Relaxed structures from a DFT study of AlMeCl2 adsorbed on bare RuAl(110)

They can include metastable forms and reference structures, such as a clean host or a free molecule. Learned potentials proposed many of the starting structures, and made any amorphous part.

A slab (Al33CCl2H3Ru32), relaxed in r2SCAN+rVV10 with the first 32 atoms held:
71
Lattice="11.9071 0 0 -5.9535 8.4196 0 0 0 27" pbc="T T F"
Al 1.488 0 5
Al 4.465 0 5
Al 7.442 0 5
Al 10.419 0 5
Ru 0 2.105 5
Ru 2.977 2.105 5
Ru 5.954 2.105 5
Ru 8.93 2.105 5
Al -1.488 4.21 5
Al 1.488 4.21 5
Al 4.465 4.21 5
Al 7.442 4.21 5
Ru -2.977 6.315 5
Ru 0 6.315 5
Ru 2.977 6.315 5
Ru 5.954 6.315 5
Ru 0 0 7.105
Ru 2.977 0 7.105
Ru 5.954 0 7.105
Ru 8.93 0 7.105
Al -1.488 2.105 7.105
Al 1.488 2.105 7.105
Al 4.465 2.105 7.105
Al 7.442 2.105 7.105
Ru -2.977 4.21 7.105
Ru 0 4.21 7.105
Ru 2.977 4.21 7.105
Ru 5.954 4.21 7.105
Al -4.465 6.315 7.105
Al -1.488 6.315 7.105
Al 1.488 6.315 7.105
Al 4.465 6.315 7.105
Al 10.428 0.001 9.199
Ru -0.005 2.111 9.185
Ru 2.964 2.091 9.179
Ru 5.968 2.098 9.179
Ru 8.933 2.102 9.188
Al -1.493 4.214 9.177
Al 1.505 4.215 9.21
Al 4.46 4.212 9.183
Al 7.438 4.215 9.207
Ru -2.975 6.325 9.198
Ru -0.001 6.317 9.2
Ru 2.98 6.318 9.19
Ru 5.952 6.312 9.187
Al -4.465 8.418 9.2
Al 1.474 8.416 9.2
Al -1.483 8.414 9.256
Al 4.464 2.066 11.133
Ru 0.027 0.011 11.279
Ru 8.908 0.019 11.259
Al 10.425 2.077 11.296
Al 1.482 2.167 11.255
Al 7.436 2.159 11.266
Ru -2.938 4.205 11.283
Ru -0.04 4.213 11.272
Ru 3.049 4.234 11.322
Ru 5.893 4.24 11.299
Al 1.509 6.258 11.268
Al 7.429 6.256 11.269
Al -1.49 6.367 11.272
Al 4.463 6.383 11.28
Ru 2.889 0.007 11.421
Ru 6.026 0.008 11.446
Al 4.489 0.665 13.355
H 1.047 8.066 13.409
Cl 4.356 2.945 13.692
Cl -3.406 8.324 14.007
C 0.215 8.366 14.089
H 6.61 0.722 14.72
H -0.007 7.472 14.674

A slab (Al33CCl2H3Ru32), relaxed in r2SCAN+rVV10 with the first 32 atoms held:
71
Lattice="11.9071 0 0 -5.9535 8.4196 0 0 0 27" pbc="T T F"
Al 1.488 0 5
Al 4.465 0 5
Al 7.442 0 5
Al 10.419 0 5
Ru 0 2.105 5
Ru 2.977 2.105 5
Ru 5.954 2.105 5
Ru 8.93 2.105 5
Al -1.488 4.21 5
Al 1.488 4.21 5
Al 4.465 4.21 5
Al 7.442 4.21 5
Ru -2.977 6.315 5
Ru 0 6.315 5
Ru 2.977 6.315 5
Ru 5.954 6.315 5
Ru 0 0 7.105
Ru 2.977 0 7.105
Ru 5.954 0 7.105
Ru 8.93 0 7.105
Al -1.488 2.105 7.105
Al 1.488 2.105 7.105
Al 4.465 2.105 7.105
Al 7.442 2.105 7.105
Ru -2.977 4.21 7.105
Ru 0 4.21 7.105
Ru 2.977 4.21 7.105
Ru 5.954 4.21 7.105
Al -4.465 6.315 7.105
Al -1.488 6.315 7.105
Al 1.488 6.315 7.105
Al 4.465 6.315 7.105
Al 1.503 0.001 9.136
Al 4.457 0.005 9.192
Ru 0.001 2.111 9.202
Ru 2.97 2.113 9.196
Ru 5.948 2.102 9.192
Ru 8.944 2.094 9.209
Al -1.489 4.222 9.225
Al 1.474 4.221 9.193
Al 4.463 4.205 9.184
Al 7.457 4.201 9.193
Ru -2.981 6.311 9.183
Ru -0.004 6.323 9.182
Ru 2.985 6.319 9.2
Ru 5.956 6.303 9.191
Al 1.498 8.417 9.207
Al 4.455 8.406 9.228
Al -1.515 6.395 11.248
Ru 2.889 0.018 11.267
Ru 5.939 0.025 11.272
Al 10.449 1.994 11.254
Al 4.434 2.105 11.307
Al 7.451 2.125 11.262
Al 1.466 2.163 11.308
Ru 2.968 4.228 11.27
Ru 5.95 4.184 11.27
Al 7.47 6.243 11.279
Al 1.447 6.295 11.255
Al 4.486 6.309 11.261
Ru -5.861 8.39 11.295
Ru -2.942 4.224 11.358
Ru -0.036 4.262 11.354
Ru 2.914 8.375 11.435
Cl -1.495 3.438 13.213
Al 4.74 8.373 13.359
Cl 8.526 0.303 13.887
H -5.193 7.93 14.942
C 5.643 8.091 15.065
H 5.211 7.218 15.563
H 11.442 0.536 15.716

A slab (Al33CCl2H3Ru32), relaxed in r2SCAN+rVV10 with the first 32 atoms held:
71
Lattice="11.9071 0 0 -5.9535 8.4196 0 0 0 27" pbc="T T F"
Al 1.488 0 5
Al 4.465 0 5
Al 7.442 0 5
Al 10.419 0 5
Ru 0 2.105 5
Ru 2.977 2.105 5
Ru 5.954 2.105 5
Ru 8.93 2.105 5
Al -1.488 4.21 5
Al 1.488 4.21 5
Al 4.465 4.21 5
Al 7.442 4.21 5
Ru -2.977 6.315 5
Ru 0 6.315 5
Ru 2.977 6.315 5
Ru 5.954 6.315 5
Ru 0 0 7.105
Ru 2.977 0 7.105
Ru 5.954 0 7.105
Ru 8.93 0 7.105
Al -1.488 2.105 7.105
Al 1.488 2.105 7.105
Al 4.465 2.105 7.105
Al 7.442 2.105 7.105
Ru -2.977 4.21 7.105
Ru 0 4.21 7.105
Ru 2.977 4.21 7.105
Ru 5.954 4.21 7.105
Al -4.465 6.315 7.105
Al -1.488 6.315 7.105
Al 1.488 6.315 7.105
Al 4.465 6.315 7.105
Al 1.471 4.211 9.139
Al 7.455 0.012 9.193
Al 10.418 0.012 9.226
Ru 0.005 2.099 9.184
Ru 2.974 2.092 9.192
Ru 5.946 2.113 9.199
Ru 8.934 2.114 9.183
Al -1.478 4.215 9.192
Al 4.474 4.199 9.226
Al 7.432 4.209 9.206
Ru -2.97 6.312 9.189
Ru 0.007 6.325 9.196
Ru 2.976 6.321 9.202
Ru 5.941 6.306 9.209
Al -4.478 8.41 9.193
Al -1.484 8.416 9.183
Ru 5.961 0.012 11.273
Ru 11.876 0.014 11.35
Al 1.463 2.035 11.282
Al 4.452 2.103 11.257
Al 7.476 2.085 11.255
Al -1.468 2.177 11.251
Ru -2.965 4.229 11.269
Ru 0.078 4.215 11.274
Ru 2.892 4.181 11.291
Al 4.434 6.209 11.257
Al -4.468 6.34 11.261
Al -1.458 6.309 11.302
Al 1.505 6.357 11.308
Ru -2.966 8.399 11.273
Ru 8.958 0.05 11.358
Ru 6.018 4.173 11.436
Cl 4.471 7.663 13.209
Al 4.191 4.144 13.36
Cl 6.348 4.541 13.89
H 2.415 3.149 14.904
C 3.262 3.821 15.047
H 2.874 4.767 15.435
H 3.937 3.398 15.794

A slab (Al33CCl2H3Ru32), relaxed in rev-vdW-DF2 with the first 32 atoms held:
71
Lattice="11.9714 0 0 -5.9857 8.465 0 0 0 27.1458" pbc="T T F"
Al 1.496 0 5.027
Al 4.489 0 5.027
Al 7.482 0 5.027
Al 10.475 0 5.027
Ru 0 2.116 5.027
Ru 2.993 2.116 5.027
Ru 5.986 2.116 5.027
Ru 8.978 2.116 5.027
Al -1.496 4.233 5.027
Al 1.496 4.233 5.027
Al 4.489 4.233 5.027
Al 7.482 4.233 5.027
Ru -2.993 6.349 5.027
Ru 0 6.349 5.027
Ru 2.993 6.349 5.027
Ru 5.986 6.349 5.027
Ru 0 0 7.143
Ru 2.993 0 7.143
Ru 5.986 0 7.143
Ru 8.978 0 7.143
Al -1.496 2.116 7.143
Al 1.496 2.116 7.143
Al 4.489 2.116 7.143
Al 7.482 2.116 7.143
Ru -2.993 4.233 7.143
Ru 0 4.233 7.143
Ru 2.993 4.233 7.143
Ru 5.986 4.233 7.143
Al -4.489 6.349 7.143
Al -1.496 6.349 7.143
Al 1.496 6.349 7.143
Al 4.489 6.349 7.143
Al 1.512 0.003 9.25
Al 10.477 0.001 9.237
Ru -0.001 2.112 9.235
Ru 2.983 2.105 9.238
Ru 5.995 2.104 9.238
Ru 8.98 2.111 9.234
Al -1.498 4.233 9.215
Al 1.497 4.233 9.232
Al 4.49 4.231 9.22
Al 7.482 4.233 9.232
Ru -2.992 6.358 9.24
Ru -0.001 6.358 9.241
Ru 2.996 6.356 9.238
Ru 5.983 6.354 9.236
Al 4.49 0.007 9.317
Al 7.465 0.003 9.252
Al 4.487 2.123 11.273
Ru -2.957 4.224 11.316
Ru -0.038 4.23 11.311
Ru 3.006 4.253 11.314
Ru 5.975 4.25 11.318
Al 1.49 6.315 11.349
Al 7.49 6.313 11.347
Al -1.5 6.387 11.325
Ru -5.974 8.456 11.313
Ru 2.985 8.457 11.314
Al 7.491 2.148 11.35
Al 10.478 2.079 11.371
Al 1.485 2.155 11.355
Al 4.492 6.364 11.387
Ru 2.929 0.026 11.484
Ru 6.045 0.023 11.491
Al 4.475 0.667 13.595
Cl -3.353 7.915 13.969
Cl 0.34 7.928 13.974
H 5.35 2.892 14.55
H 3.567 2.873 14.554
C 4.465 2.262 14.736
H 4.471 1.971 15.799

A slab (Al33CCl2H3Ru32), relaxed in vdW-DF2 with the first 32 atoms held:
71
Lattice="12.2309 0 0 -6.1155 8.6486 0 0 0 27.7344" pbc="T T F"
Al 1.528 0 5.136
Al 4.586 0 5.136
Al 7.644 0 5.136
Al 10.702 0 5.136
Ru 0 2.162 5.136
Ru 3.058 2.162 5.136
Ru 6.116 2.162 5.136
Ru 9.173 2.162 5.136
Al -1.529 4.324 5.136
Al 1.529 4.324 5.136
Al 4.586 4.324 5.136
Al 7.644 4.324 5.136
Ru -3.058 6.487 5.136
Ru 0 6.487 5.136
Ru 3.058 6.487 5.136
Ru 6.116 6.487 5.136
Ru 0 0 7.298
Ru 3.058 0 7.298
Ru 6.116 0 7.298
Ru 9.173 0 7.298
Al -1.528 2.162 7.298
Al 1.529 2.162 7.298
Al 4.586 2.162 7.298
Al 7.644 2.162 7.298
Ru -3.058 4.324 7.298
Ru 0 4.324 7.298
Ru 3.058 4.324 7.298
Ru 6.116 4.324 7.298
Al -4.586 6.487 7.298
Al -1.528 6.487 7.298
Al 1.529 6.487 7.298
Al 4.586 6.487 7.298
Al 10.703 0.002 9.434
Ru 3.05 2.147 9.438
Ru 6.122 2.146 9.437
Ru -0.002 2.158 9.43
Ru 9.175 2.157 9.43
Al -1.53 4.325 9.416
Al 1.53 4.325 9.43
Al 4.588 4.323 9.418
Al 7.644 4.325 9.43
Ru -3.057 6.5 9.437
Ru -0.001 6.501 9.438
Ru 3.061 6.495 9.432
Ru 6.113 6.494 9.431
Al 1.548 0.005 9.452
Al 4.587 0.007 9.526
Al 7.625 0.004 9.454
Al 4.586 2.164 11.516
Al 10.707 2.124 11.613
Al 1.515 2.202 11.592
Al 7.654 2.196 11.587
Ru -3.025 4.316 11.565
Ru -0.035 4.322 11.561
Ru 3.072 4.345 11.561
Ru 6.105 4.344 11.565
Al -1.533 6.522 11.558
Al 1.524 6.451 11.584
Al 4.588 6.502 11.629
Al 7.653 6.45 11.582
Ru -6.103 8.638 11.559
Ru 3.049 8.64 11.56
Ru 3.002 0.031 11.748
Ru 6.169 0.026 11.752
Al 4.579 0.73 13.969
Cl -3.379 8.162 14.397
Cl 0.309 8.166 14.396
H 3.692 2.991 14.845
H 5.464 2.993 14.845
C 4.579 2.383 15.049
H 4.58 2.129 16.113

A slab (Al33CCl2H3Ru32), relaxed in rev-vdW-DF2 with the first 32 atoms held:
71
Lattice="11.9714 0 0 -5.9857 8.465 0 0 0 27.1458" pbc="T T F"
Al 1.496 0 5.027
Al 4.489 0 5.027
Al 7.482 0 5.027
Al 10.475 0 5.027
Ru 0 2.116 5.027
Ru 2.993 2.116 5.027
Ru 5.986 2.116 5.027
Ru 8.978 2.116 5.027
Al -1.496 4.233 5.027
Al 1.496 4.233 5.027
Al 4.489 4.233 5.027
Al 7.482 4.233 5.027
Ru -2.993 6.349 5.027
Ru 0 6.349 5.027
Ru 2.993 6.349 5.027
Ru 5.986 6.349 5.027
Ru 0 0 7.143
Ru 2.993 0 7.143
Ru 5.986 0 7.143
Ru 8.978 0 7.143
Al -1.496 2.116 7.143
Al 1.496 2.116 7.143
Al 4.489 2.116 7.143
Al 7.482 2.116 7.143
Ru -2.993 4.233 7.143
Ru 0 4.233 7.143
Ru 2.993 4.233 7.143
Ru 5.986 4.233 7.143
Al -4.489 6.349 7.143
Al -1.496 6.349 7.143
Al 1.496 6.349 7.143
Al 4.489 6.349 7.143
Al 1.508 -0.001 9.181
Al 4.48 0.003 9.233
Ru 0.002 2.124 9.247
Ru 2.986 2.123 9.247
Ru 5.981 2.111 9.243
Al 1.48 4.243 9.24
Al 4.486 4.226 9.224
Al 7.499 4.223 9.241
Ru -2.999 6.344 9.234
Ru 5.988 6.335 9.241
Ru -0.002 6.357 9.232
Ru 3 6.352 9.249
Al 1.512 8.461 9.249
Ru 8.991 2.106 9.253
Al -1.498 4.246 9.265
Al 4.477 8.451 9.273
Ru 2.905 0.022 11.308
Ru 5.977 0.028 11.309
Al 10.503 2.007 11.315
Al 7.498 2.144 11.347
Ru 2.989 4.242 11.312
Ru 5.975 4.205 11.311
Al 1.461 6.324 11.341
Al 4.508 6.34 11.337
Al -1.523 6.438 11.328
Ru -5.906 8.438 11.34
Al 4.458 2.108 11.395
Al 1.463 2.171 11.399
Ru -2.95 4.253 11.398
Ru -0.043 4.288 11.392
Al 7.504 6.282 11.372
Ru 2.929 8.425 11.477
Cl -1.498 3.475 13.284
Al 4.826 8.43 13.443
Cl 8.611 0.293 13.944
H -5.206 7.982 15.077
C 5.682 8.125 15.184
H 5.248 7.228 15.652
H 11.482 0.516 15.851

A slab (Al33CCl2H3Ru32), relaxed in vdW-DF2 with the first 32 atoms held:
71
Lattice="12.2309 0 0 -6.1155 8.6486 0 0 0 27.7344" pbc="T T F"
Al 1.528 0 5.136
Al 4.586 0 5.136
Al 7.644 0 5.136
Al 10.702 0 5.136
Ru 0 2.162 5.136
Ru 3.058 2.162 5.136
Ru 6.116 2.162 5.136
Ru 9.173 2.162 5.136
Al -1.529 4.324 5.136
Al 1.529 4.324 5.136
Al 4.586 4.324 5.136
Al 7.644 4.324 5.136
Ru -3.058 6.487 5.136
Ru 0 6.487 5.136
Ru 3.058 6.487 5.136
Ru 6.116 6.487 5.136
Ru 0 0 7.298
Ru 3.058 0 7.298
Ru 6.116 0 7.298
Ru 9.173 0 7.298
Al -1.528 2.162 7.298
Al 1.529 2.162 7.298
Al 4.586 2.162 7.298
Al 7.644 2.162 7.298
Ru -3.058 4.324 7.298
Ru 0 4.324 7.298
Ru 3.058 4.324 7.298
Ru 6.116 4.324 7.298
Al -4.586 6.487 7.298
Al -1.528 6.487 7.298
Al 1.529 6.487 7.298
Al 4.586 6.487 7.298
Al 1.542 0.001 9.38
Al 4.577 0.003 9.426
Al 7.657 0 9.442
Ru 3.052 2.168 9.442
Ru 6.111 2.159 9.442
Al 1.513 4.336 9.44
Al 4.582 4.318 9.421
Al 7.667 4.316 9.443
Ru -3.064 6.482 9.433
Ru -0.001 6.494 9.43
Ru 3.066 6.493 9.445
Ru 6.118 6.472 9.438
Ru 0 2.171 9.45
Ru 9.187 2.151 9.458
Al -1.533 4.34 9.461
Al 4.571 8.636 9.473
Ru 2.977 0.02 11.558
Ru 6.106 0.026 11.556
Al 10.734 2.037 11.565
Al 4.556 2.149 11.635
Al 1.492 2.204 11.63
Al 7.659 2.187 11.592
Ru 3.06 4.329 11.561
Ru 6.102 4.3 11.559
Ru -3.015 4.357 11.641
Ru -0.041 4.391 11.627
Al 7.663 6.427 11.622
Al 1.498 6.459 11.582
Al 4.613 6.482 11.586
Al -1.555 6.583 11.566
Ru -6.068 8.612 11.619
Ru 2.989 8.613 11.692
Cl -1.514 3.475 13.663
Al 11.425 0.167 13.911
Cl 3.08 8.603 14.346
H 1.178 0.55 15.512
C 0.113 0.354 15.649
H -0.329 1.177 16.218
H 6.116 8.087 16.237
